Relaxed structures from a DFT study of cyclo[CH2CH2CH2CHCHCH] adsorbed on Si-terminated Mo3Si(110)

They can include metastable forms and reference structures, such as a clean host or a free molecule. Learned potentials proposed many of the starting structures, and made any amorphous part.

A slab (C6H9Mo48Si24), relaxed in rev-vdW-DF2 with the first 32 atoms held:
87
Lattice="11.9807 0 0 -3.9936 11.2955 0 0 0 25" pbc="T T F"
Si 5.99 0 6
Si 9.984 1.412 6
Si 1.997 2.824 6
Si 5.99 4.236 6
Si -1.997 5.648 6
Si 1.997 7.06 6
Si 5.99 8.472 6
Si -1.997 9.884 6
Mo 0.499 0.706 6.865
Mo 3.494 0.706 6.865
Mo -0.499 3.53 6.865
Mo 8.486 3.53 6.865
Mo 4.493 6.354 6.865
Mo 7.488 6.354 6.865
Mo 0.499 9.178 6.865
Mo 3.494 9.178 6.865
Mo 7.987 0.706 7.729
Mo 5.99 2.118 7.729
Mo 3.994 3.53 7.729
Mo 1.997 4.942 7.729
Mo 0 6.354 7.729
Mo -1.997 7.766 7.729
Mo 7.987 9.178 7.729
Mo 5.99 10.589 7.729
Mo 1.498 2.118 8.594
Mo 10.483 2.118 8.594
Mo 6.489 4.942 8.594
Mo 9.485 4.942 8.594
Mo 2.496 7.766 8.594
Mo 5.491 7.766 8.594
Mo -1.498 10.589 8.594
Mo 1.498 10.589 8.594
Si 0.005 0.012 9.437
Si -0.014 4.224 9.434
Si 4.004 5.659 9.435
Si 7.981 7.05 9.431
Si 0.007 8.483 9.43
Si 3.985 9.869 9.436
Si 3.995 1.411 9.451
Si 7.994 2.829 9.451
Mo 9.413 0.634 10.319
Mo 6.557 0.786 10.311
Mo 5.464 3.454 10.349
Mo 2.547 3.614 10.302
Mo 1.43 6.271 10.314
Mo -1.44 6.439 10.319
Mo -2.556 9.093 10.32
Mo 6.552 9.259 10.317
Mo 7.991 4.95 11.145
Mo 6 6.359 11.148
Mo 1.988 0.7 11.159
Mo 0.002 2.12 11.156
Mo 9.978 3.534 11.162
Mo 3.991 7.758 11.154
Mo 1.992 9.171 11.153
Mo -0.007 10.58 11.158
Mo 4.438 2.041 12.062
Mo 0.451 4.879 12.104
Mo 3.528 5.008 12.069
Mo 8.439 7.699 12.108
Mo -0.452 7.833 12.1
Mo 4.436 10.499 12.079
Mo 7.531 10.642 12.11
Mo 7.56 2.203 12.199
Si 6.044 0.068 12.661
Si 9.957 1.333 12.671
Si 2.043 2.894 12.677
Si -1.953 5.713 12.688
Si 1.951 6.992 12.685
Si 6.031 8.529 12.687
Si -2.045 9.817 12.693
Si 5.942 4.258 12.79
H 8.55 3.646 14.359
H 4.522 2.176 14.52
C 7.557 3.273 14.631
C 6.434 4.254 14.675
H 6.809 5.27 14.879
H 8.297 1.325 15.049
C 7.413 1.965 15.007
H 5.945 0.43 15.401
H 4.409 4.463 15.442
C 4.964 2.366 15.527
C 5.309 3.853 15.635
C 6.181 1.465 15.707
H 4.173 2.096 16.245
H 5.626 4.074 16.672
H 6.438 1.398 16.783

A slab (C6H9Mo48Si24), relaxed in rev-vdW-DF2 with the first 32 atoms held:
87
Lattice="11.9807 0 0 -3.9936 11.2955 0 0 0 25" pbc="T T F"
Si 5.99 0 6
Si 9.984 1.412 6
Si 1.997 2.824 6
Si 5.99 4.236 6
Si -1.997 5.648 6
Si 1.997 7.06 6
Si 5.99 8.472 6
Si -1.997 9.884 6
Mo 0.499 0.706 6.865
Mo 3.494 0.706 6.865
Mo -0.499 3.53 6.865
Mo 8.486 3.53 6.865
Mo 4.493 6.354 6.865
Mo 7.488 6.354 6.865
Mo 0.499 9.178 6.865
Mo 3.494 9.178 6.865
Mo 7.987 0.706 7.729
Mo 5.99 2.118 7.729
Mo 3.994 3.53 7.729
Mo 1.997 4.942 7.729
Mo 0 6.354 7.729
Mo -1.997 7.766 7.729
Mo 7.987 9.178 7.729
Mo 5.99 10.589 7.729
Mo 1.498 2.118 8.594
Mo 10.483 2.118 8.594
Mo 6.489 4.942 8.594
Mo 9.485 4.942 8.594
Mo 2.496 7.766 8.594
Mo 5.491 7.766 8.594
Mo -1.498 10.589 8.594
Mo 1.498 10.589 8.594
Si 0.01 0.012 9.439
Si 7.998 2.831 9.439
Si -0.014 4.223 9.437
Si 4.001 5.663 9.434
Si 7.98 7.052 9.432
Si 0.008 8.486 9.438
Si 3.985 9.867 9.439
Si 3.993 1.411 9.453
Mo 9.427 0.62 10.315
Mo 6.553 0.782 10.31
Mo 5.449 3.464 10.35
Mo 2.545 3.616 10.308
Mo 1.429 6.271 10.317
Mo -1.441 6.439 10.316
Mo -2.556 9.093 10.322
Mo 6.552 9.261 10.317
Mo 7.987 4.949 11.137
Mo 6 6.354 11.145
Mo 1.995 0.705 11.164
Mo 0.003 2.119 11.161
Mo 9.981 3.531 11.162
Mo 3.993 7.758 11.16
Mo 1.995 9.175 11.163
Mo -0.002 10.583 11.164
Mo 4.448 2.054 12.064
Mo 7.537 2.196 12.098
Mo 0.451 4.875 12.109
Mo 3.542 4.999 12.068
Mo 8.44 7.693 12.104
Mo -0.462 7.815 12.11
Mo 4.441 10.518 12.097
Mo 7.532 10.646 12.111
Si 6.037 0.074 12.687
Si 9.944 1.339 12.673
Si 2.051 2.89 12.69
Si -1.964 5.692 12.69
Si 1.954 6.989 12.684
Si 6.029 8.533 12.68
Si -2.045 9.814 12.692
Si 6.002 4.255 12.829
H 7.742 2.395 14.297
C 6.208 4.617 14.776
H 7.343 6.515 14.826
H 5.294 5.191 15.01
C 7.411 5.443 15.044
H 5.429 2.627 15.225
C 7.591 2.619 15.39
H 9.701 3.127 15.393
C 8.565 4.942 15.528
C 6.239 3.3 15.555
H 9.398 5.62 15.74
H 7.615 1.628 15.869
C 8.761 3.49 15.851
H 6.068 3.511 16.627
H 8.908 3.375 16.942

A slab (C6H9Mo48Si24), relaxed in rev-vdW-DF2 with the first 32 atoms held:
87
Lattice="11.9807 0 0 -3.9936 11.2955 0 0 0 25" pbc="T T F"
Si 5.99 0 6
Si 9.984 1.412 6
Si 1.997 2.824 6
Si 5.99 4.236 6
Si -1.997 5.648 6
Si 1.997 7.06 6
Si 5.99 8.472 6
Si -1.997 9.884 6
Mo 0.499 0.706 6.865
Mo 3.494 0.706 6.865
Mo -0.499 3.53 6.865
Mo 8.486 3.53 6.865
Mo 4.493 6.354 6.865
Mo 7.488 6.354 6.865
Mo 0.499 9.178 6.865
Mo 3.494 9.178 6.865
Mo 7.987 0.706 7.729
Mo 5.99 2.118 7.729
Mo 3.994 3.53 7.729
Mo 1.997 4.942 7.729
Mo 0 6.354 7.729
Mo -1.997 7.766 7.729
Mo 7.987 9.178 7.729
Mo 5.99 10.589 7.729
Mo 1.498 2.118 8.594
Mo 10.483 2.118 8.594
Mo 6.489 4.942 8.594
Mo 9.485 4.942 8.594
Mo 2.496 7.766 8.594
Mo 5.491 7.766 8.594
Mo -1.498 10.589 8.594
Mo 1.498 10.589 8.594
Si 3.986 1.402 9.433
Si 7.995 2.833 9.437
Si -0.005 4.218 9.434
Si 4.003 5.658 9.432
Si 7.985 7.059 9.446
Si 0.008 8.486 9.437
Si 3.982 9.87 9.436
Si 0.001 0.008 9.451
Mo 9.435 0.616 10.315
Mo 6.545 0.791 10.317
Mo 5.431 3.444 10.32
Mo 2.557 3.611 10.319
Mo 1.444 6.262 10.314
Mo -1.433 6.429 10.302
Mo 6.542 9.269 10.317
Mo -2.557 9.127 10.352
Mo 2.005 0.71 11.147
Mo 0.006 2.113 11.161
Mo 9.985 3.533 11.153
Mo 7.984 4.932 11.158
Mo 5.983 6.346 11.156
Mo 3.992 7.762 11.156
Mo 1.99 9.173 11.156
Mo 0.001 10.6 11.153
Mo 8.421 7.674 12.04
Mo 4.447 2.052 12.111
Mo 7.523 2.177 12.11
Mo 0.453 4.877 12.103
Mo 3.543 5.01 12.101
Mo -0.449 7.818 12.066
Mo 4.432 10.507 12.084
Mo 7.544 10.685 12.185
Si 6.034 0.058 12.688
Si 9.917 1.362 12.664
Si 2.044 2.89 12.687
Si 5.942 4.168 12.692
Si -1.952 5.715 12.68
Si 1.95 6.994 12.684
Si 6.044 8.544 12.679
Si -1.958 9.847 12.799
H 0.722 0.786 14.266
C -3.398 11.06 14.642
C -2.178 10.201 14.708
H -2.699 8.091 14.85
H -1.306 10.791 15.04
H 10.529 0.089 15.083
C 7.365 10.676 15.124
H 6.812 8.596 15.386
C -2.373 8.912 15.521
H -1.405 8.589 15.936
C 7.203 9.447 15.975
C 8.544 9.06 16.61
H 6.441 9.651 16.745
H 8.441 8.114 17.165
H -3.137 9.834 17.337

A slab (C6H9Mo48Si24), relaxed in rev-vdW-DF2 with the first 32 atoms held:
87
Lattice="11.9807 0 0 -3.9936 11.2955 0 0 0 25" pbc="T T F"
Si 5.99 0 6
Si 9.984 1.412 6
Si 1.997 2.824 6
Si 5.99 4.236 6
Si -1.997 5.648 6
Si 1.997 7.06 6
Si 5.99 8.472 6
Si -1.997 9.884 6
Mo 0.499 0.706 6.865
Mo 3.494 0.706 6.865
Mo -0.499 3.53 6.865
Mo 8.486 3.53 6.865
Mo 4.493 6.354 6.865
Mo 7.488 6.354 6.865
Mo 0.499 9.178 6.865
Mo 3.494 9.178 6.865
Mo 7.987 0.706 7.729
Mo 5.99 2.118 7.729
Mo 3.994 3.53 7.729
Mo 1.997 4.942 7.729
Mo 0 6.354 7.729
Mo -1.997 7.766 7.729
Mo 7.987 9.178 7.729
Mo 5.99 10.589 7.729
Mo 1.498 2.118 8.594
Mo 10.483 2.118 8.594
Mo 6.489 4.942 8.594
Mo 9.485 4.942 8.594
Mo 2.496 7.766 8.594
Mo 5.491 7.766 8.594
Mo -1.498 10.589 8.594
Mo 1.498 10.589 8.594
Si 0.011 0.013 9.432
Si 3.979 1.406 9.44
Si 8.005 2.838 9.442
Si -0.002 4.239 9.43
Si 3.99 5.665 9.431
Si 7.982 7.055 9.432
Si 0.022 8.482 9.429
Si 3.985 9.872 9.437
Mo 9.426 0.625 10.322
Mo 6.555 0.788 10.312
Mo 5.431 3.447 10.306
Mo 2.525 3.624 10.326
Mo -1.433 6.425 10.301
Mo -2.559 9.101 10.318
Mo 6.545 9.266 10.319
Mo 1.426 6.254 10.379
Mo 7.995 4.949 11.142
Mo 1.994 0.704 11.166
Mo -0.004 2.111 11.152
Mo 10.009 3.547 11.18
Mo 6.006 6.366 11.152
Mo 4.003 7.782 11.166
Mo 2.002 9.182 11.164
Mo 0.005 10.604 11.157
Mo 3.629 5.051 12.043
Mo -0.47 7.871 12.026
Mo 4.451 2.056 12.101
Mo 7.537 2.168 12.103
Mo 8.438 7.707 12.108
Mo 4.449 10.527 12.108
Mo 7.533 10.663 12.103
Mo 0.398 4.775 12.286
Si 6.038 0.071 12.688
Si 9.945 1.356 12.692
Si 2.071 2.873 12.676
Si 5.986 4.159 12.664
Si -1.977 5.746 12.675
Si 1.992 7.038 12.719
Si 6.044 8.543 12.695
Si -2.046 9.825 12.686
H 3.908 5.222 14.201
C 0.638 5.256 14.445
C 1.3 3.953 14.515
C 1.459 6.532 14.558
H 0.599 3.157 14.804
H -0.341 5.296 14.934
H 0.792 7.351 14.883
H 3.202 3.003 15.108
C 3.447 5.152 15.23
C 2.599 3.897 15.342
H 3.303 7.31 15.419
C 2.656 6.422 15.505
H 4.331 5.075 15.884
H 2.275 3.792 16.396
H 2.289 6.387 16.549

A slab (C6H9Mo48Si24), relaxed in rev-vdW-DF2 with the first 32 atoms held:
87
Lattice="11.9807 0 0 -3.9936 11.2955 0 0 0 25" pbc="T T F"
Si 5.99 0 6
Si 9.984 1.412 6
Si 1.997 2.824 6
Si 5.99 4.236 6
Si -1.997 5.648 6
Si 1.997 7.06 6
Si 5.99 8.472 6
Si -1.997 9.884 6
Mo 0.499 0.706 6.865
Mo 3.494 0.706 6.865
Mo -0.499 3.53 6.865
Mo 8.486 3.53 6.865
Mo 4.493 6.354 6.865
Mo 7.488 6.354 6.865
Mo 0.499 9.178 6.865
Mo 3.494 9.178 6.865
Mo 7.987 0.706 7.729
Mo 5.99 2.118 7.729
Mo 3.994 3.53 7.729
Mo 1.997 4.942 7.729
Mo 0 6.354 7.729
Mo -1.997 7.766 7.729
Mo 7.987 9.178 7.729
Mo 5.99 10.589 7.729
Mo 1.498 2.118 8.594
Mo 10.483 2.118 8.594
Mo 6.489 4.942 8.594
Mo 9.485 4.942 8.594
Mo 2.496 7.766 8.594
Mo 5.491 7.766 8.594
Mo -1.498 10.589 8.594
Mo 1.498 10.589 8.594
Si 0.013 0.013 9.433
Si 3.998 1.415 9.444
Si 7.989 2.847 9.427
Si -0.004 4.224 9.435
Si 4.013 5.657 9.435
Si 7.982 7.054 9.429
Si 0.007 8.49 9.437
Si 3.988 9.874 9.434
Mo 9.429 0.618 10.313
Mo 6.534 0.791 10.302
Mo 2.572 3.598 10.308
Mo 1.44 6.268 10.308
Mo -1.441 6.445 10.314
Mo -2.553 9.098 10.323
Mo 6.555 9.262 10.319
Mo 5.42 3.436 10.391
Mo -0.003 2.115 11.15
Mo 7.998 4.959 11.145
Mo 1.994 9.178 11.14
Mo 2.002 0.709 11.173
Mo 9.993 3.538 11.152
Mo 6.004 6.38 11.154
Mo 3.997 7.781 11.155
Mo 0 10.608 11.177
Mo 7.574 2.186 12.011
Mo 0.449 4.876 12.094
Mo 3.54 5.058 12.065
Mo 8.437 7.699 12.105
Mo -0.464 7.829 12.106
Mo 4.446 10.526 12.107
Mo 7.539 10.658 12.103
Mo 4.397 2.013 12.325
Si 6.054 0.033 12.661
Si 9.944 1.349 12.681
Si 2.02 2.907 12.651
Si 6.003 4.284 12.729
Si -1.948 5.714 12.689
Si 1.934 7.016 12.668
Si 6.036 8.552 12.695
Si -2.042 9.821 12.695
H 3.523 5.204 14.247
C 5.999 3.88 14.644
H 6.019 1.662 14.741
C 5.359 2.524 14.657
C 3.994 2.352 14.833
H 7.059 3.807 14.937
H 3.63 1.328 14.984
H 2.12 3.429 15.174
C 3.758 4.845 15.289
H 5.642 5.921 15.304
C 3.179 3.45 15.486
C 5.264 4.906 15.508
H 3.231 5.574 15.925
H 3.172 3.225 16.572
H 5.474 4.692 16.574
